Relaxed structures from a DFT study of the aqueous cleavage of the Si-O bond of Si(OSi(OH)3)(OH)2-OSi(OH)3 (a cluster model of SiO2) by HF; 3 further explicit waters

They can include metastable forms and fragments. Learned potentials proposed many of the starting structures.

The reactants' complex (1 F, 15 H, 13 O and 3 Si atoms, singlet), relaxed in B3LYP-D4 in a continuum of water:
32
pbc="F F F"
O 3.961 0.058 -0.83
Si 2.452 0.135 -0.215
O 2.611 -0.438 1.297
O 1.855 1.657 -0.164
O 1.434 -0.779 -1.11
Si 0.251 -1.878 -1.21
O 0.76 -3.304 -1.809
O -0.809 -1.26 -2.298
O -0.423 -2.099 0.245
Si -1.009 -1.549 1.669
O -1.136 -2.808 2.696
O 0.072 -0.527 2.348
O -2.462 -0.853 1.461
F 0.586 2.559 -2.257
O -0.065 2.082 1.763
O -1.457 1.389 -2.146
O -2.338 1.623 0.37
H 4.135 0.402 -1.718
H 1.775 -0.544 1.81
H 1.416 2.028 -0.977
H 1.252 -3.918 -1.242
H -1.546 -1.807 -2.611
H -1.456 -3.661 2.367
H -0.057 0.456 2.259
H -2.508 0.044 1.038
H 0.682 2.074 1.117
H 0.125 2.788 2.4
H -1.573 1.961 0.903
H -0.368 2.016 -2.213
H -1.262 0.425 -2.247
H -1.824 1.496 -1.224
H -3.074 2.235 0.527

The products' complex (1 F, 15 H, 13 O and 3 Si atoms, singlet), relaxed in B3LYP-D4 in a continuum of water:
32
pbc="F F F"
O 1.722 -2.056 -1.615
Si 2.767 -0.941 -1.064
O 3.057 -1.044 0.536
O 4.134 -1.246 -1.903
O 2.232 0.574 -1.387
Si 1.055 1.66 -1.549
O -0.168 1.191 -2.495
O 0.564 2.128 -0.068
O -2.02 -0.072 -1.025
Si -2.848 0.72 0.142
O -2.85 -0.101 1.541
O -2.095 2.186 0.225
O -4.389 1.049 -0.282
F 1.731 2.911 -2.296
O -0.657 -2.242 -0.349
O 1.439 0.552 2.01
O -0.528 -1.301 2.183
H 0.848 -2.158 -1.156
H 2.526 -0.465 1.14
H 4.923 -0.717 -1.714
H -0.912 0.703 -2.054
H -0.408 2.274 0.076
H -2.011 -0.538 1.849
H -2.485 2.894 0.76
H -5.053 0.344 -0.244
H 1.132 1.225 1.357
H -1.57 -0.939 -0.806
H -1.101 -3.102 -0.417
H 1.78 1.043 2.773
H 0.204 -0.634 2.223
H -0.555 -2.059 0.62
H -0.461 -1.835 2.989

An intermediate (1 F, 15 H, 13 O and 3 Si atoms, singlet), relaxed in B3LYP-D4 in a continuum of water:
32
pbc="F F F"
O -0.807 -0.638 -2.71
Si -1.808 0.459 -2.048
O -2.744 1.086 -3.239
O -2.815 -0.37 -1.036
O -1.041 1.674 -1.308
Si 0.117 1.957 -0.132
O -0.418 2.594 1.335
O 1.732 1.62 -0.549
O 0.044 0.355 0.528
Si -0.737 -0.513 1.612
O -1.881 0.384 2.377
O 0.37 -1.122 2.674
O -1.445 -1.831 0.917
F 0.346 3.563 -0.734
O 0.557 -2.339 -1.059
O 3.005 -1.242 1.957
O 2.604 -0.768 -0.519
H -0.288 -1.253 -2.138
H -2.409 1.848 -3.736
H -3.508 0.126 -0.574
H -0.502 3.558 1.338
H 2.197 2.319 -1.032
H -1.681 1.34 2.293
H 0.079 -1.724 3.375
H -2.098 -1.574 0.229
H -0.1 -2.421 -0.334
H 2.254 0.205 -0.563
H 0.742 -3.239 -1.37
H 3.493 -0.531 2.403
H 2.823 -0.949 0.474
H 1.834 -1.38 -0.744
H 2.084 -1.194 2.312

An intermediate (1 F, 15 H, 13 O and 3 Si atoms, singlet), relaxed in B3LYP-D4 in a continuum of water:
32
pbc="F F F"
O -2.158 0.479 -0.378
Si -1.167 1.341 -1.364
O -0.661 0.417 -2.6
O -2.081 2.555 -1.98
O 0.06 1.987 -0.527
Si 1.386 1.866 0.433
O 1.148 2.02 2.074
O 2.771 1.235 -0.219
O 0.938 -0.008 0.802
Si 0.063 -0.556 2.111
O -1.266 0.407 2.242
O 0.972 -0.623 3.459
O -0.428 -2.069 1.834
F 1.851 3.472 0.224
O -2.069 -2.284 -0.304
O -0.156 -2.216 -2.216
O 1.985 -1.78 -0.651
H -2.019 0.568 0.591
H -0.437 -0.541 -2.476
H -1.684 3.156 -2.627
H 1.226 2.921 2.421
H 3.374 1.903 -0.576
H -1.106 1.325 2.517
H 1.476 0.178 3.673
H -1.058 -2.235 1.084
H -2.313 -1.336 -0.419
H 1.274 -2.02 -1.301
H -2.9 -2.782 -0.273
H -0.897 -2.439 -1.6
H 2.703 -1.394 -1.177
H 1.393 -0.72 0.189
H -0.219 -2.828 -2.966
